Relaxed crystal structures

Tl2MgSnTe4 (I-42m), relaxed in r2SCAN+rVV10:
{"group": "I-42m", "cell": {"a": 8.534, "c": 7.161}, "sites": [["Sn", "2a", 0, 0, 0], ["Mg", "2b", 0, 0, 0.5], ["Tl", "4c", 0, 0.5, 0], ["Te", "8i", 0.1787, 0.1787, 0.2443]]}

Cs2MgSnTe4 (I-42m), relaxed in r2SCAN+rVV10:
{"group": "I-42m", "cell": {"a": 9.129, "c": 7.425}, "sites": [["Sn", "2a", 0, 0, 0], ["Mg", "2b", 0, 0, 0.5], ["Cs", "4c", 0, 0.5, 0], ["Te", "8i", 0.1637, 0.1637, 0.2425]]}

Cs2MgSnTe4 (C2/c), relaxed in r2SCAN+rVV10:
{"group": "C2/c", "cell": {"a": 12.449, "b": 12.355, "c": 18.014, "beta": 100.28}, "sites": [["Cs", "8f", 0.4659, 0.3206, 0.1064], ["Cs", "8f", 0.2817, 0.0542, 0.3881], ["Mg", "8f", 0.0983, 0.1848, 0.1703], ["Sn", "8f", 0.1481, 0.4349, 0.3417], ["Te", "4e", 0, 0.0434, 0.25], ["Te", "4e", 0, 0.5725, 0.25], ["Te", "8f", 0.2248, 0.0862, 0.0716], ["Te", "8f", 0.2615, 0.3094, 0.2577], ["Te", "8f", 0.0358, 0.3207, 0.4335]]}

Cs2MgGeTe4 (C2/c), relaxed in r2SCAN+rVV10:
{"group": "C2/c", "cell": {"a": 12.281, "b": 12.085, "c": 17.948, "beta": 100.93}, "sites": [["Cs", "8f", 0.4667, 0.3188, 0.0998], ["Cs", "8f", 0.2827, 0.0526, 0.3895], ["Mg", "8f", 0.0995, 0.1829, 0.1736], ["Ge", "8f", 0.1434, 0.4344, 0.3386], ["Te", "4e", 0, 0.0351, 0.25], ["Te", "4e", 0, 0.564, 0.25], ["Te", "8f", 0.2348, 0.0815, 0.0791], ["Te", "8f", 0.2572, 0.3153, 0.2635], ["Te", "8f", 0.0417, 0.3235, 0.4277]]}

Cs2MgTiTe4 (C2/c), relaxed in r2SCAN+rVV10:
{"group": "C2/c", "cell": {"a": 12.311, "b": 12.252, "c": 17.848, "beta": 100.97}, "sites": [["Cs", "8f", 0.4564, 0.3046, 0.1076], ["Cs", "8f", 0.2822, 0.0578, 0.3876], ["Mg", "8f", 0.097, 0.1804, 0.1714], ["Ti", "8f", 0.1461, 0.433, 0.3424], ["Te", "4e", 0, 0.0347, 0.25], ["Te", "4e", 0, 0.5573, 0.25], ["Te", "8f", 0.2194, 0.0669, 0.0739], ["Te", "8f", 0.2541, 0.3163, 0.2607], ["Te", "8f", 0.0466, 0.3165, 0.4301]]}

Cs2PbMgTe4 (Fddd), relaxed in r2SCAN+rVV10:
{"group": "Fddd", "origin": 2, "cell": {"a": 6.914, "b": 15.054, "c": 27.135}, "sites": [["Cs", "16g", 0.125, 0.125, 0.3063], ["Mg", "8a", 0.125, 0.125, 0.125], ["Pb", "8b", 0.125, 0.125, 0.625], ["Te", "32h", 0.1276, 0.268, 0.8182]]}

Cs2PbMgTe4 (I-42m), relaxed in r2SCAN+rVV10:
{"group": "I-42m", "cell": {"a": 9.138, "c": 7.495}, "sites": [["Pb", "2a", 0, 0, 0], ["Mg", "2b", 0, 0, 0.5], ["Cs", "4c", 0, 0.5, 0], ["Te", "8i", 0.1673, 0.1673, 0.2511]]}

Rb2MgGeTe4 (C2/c), relaxed in r2SCAN+rVV10:
{"group": "C2/c", "cell": {"a": 12.267, "b": 12.003, "c": 17.072, "beta": 101.21}, "sites": [["Rb", "8f", 0.4664, 0.3205, 0.1055], ["Rb", "8f", 0.283, 0.049, 0.3837], ["Mg", "8f", 0.1011, 0.1881, 0.1699], ["Ge", "8f", 0.1417, 0.4398, 0.3463], ["Te", "4e", 0, 0.0395, 0.25], ["Te", "4e", 0, 0.5686, 0.25], ["Te", "8f", 0.2414, 0.0949, 0.0708], ["Te", "8f", 0.2578, 0.3174, 0.2708], ["Te", "8f", 0.0325, 0.3341, 0.4374]]}

Tl2MgGeSe4 (C2/c), relaxed in r2SCAN+rVV10:
{"group": "C2/c", "cell": {"a": 11.231, "b": 10.699, "c": 15.888, "beta": 107.38}, "sites": [["Tl", "8f", 0.4542, 0.2838, 0.1107], ["Tl", "8f", 0.2969, 0.0124, 0.3821], ["Mg", "8f", 0.0884, 0.15, 0.1635], ["Ge", "8f", 0.154, 0.4069, 0.3534], ["Se", "4e", 0, -0.0009, 0.25], ["Se", "4e", 0, 0.5383, 0.25], ["Se", "8f", 0.2094, 0.0575, 0.0628], ["Se", "8f", 0.2556, 0.281, 0.2756], ["Se", "8f", 0.0601, 0.3002, 0.4449]]}

Cs2MgGeTe4 (I-42m), relaxed in r2SCAN+rVV10:
{"group": "I-42m", "cell": {"a": 9.08, "c": 7.295}, "sites": [["Ge", "2a", 0, 0, 0], ["Mg", "2b", 0, 0, 0.5], ["Cs", "4c", 0, 0.5, 0], ["Te", "8i", 0.1576, 0.1576, 0.2275]]}

Cs2MgGeTe4 (Fddd), relaxed in r2SCAN+rVV10:
{"group": "Fddd", "origin": 2, "cell": {"a": 6.767, "b": 14.873, "c": 25.699}, "sites": [["Cs", "16g", 0.125, 0.125, 0.44], ["Mg", "8a", 0.125, 0.125, 0.125], ["Ge", "8b", 0.125, 0.125, 0.625], ["Te", "32h", 0.1031, 0.278, 0.9344]]}
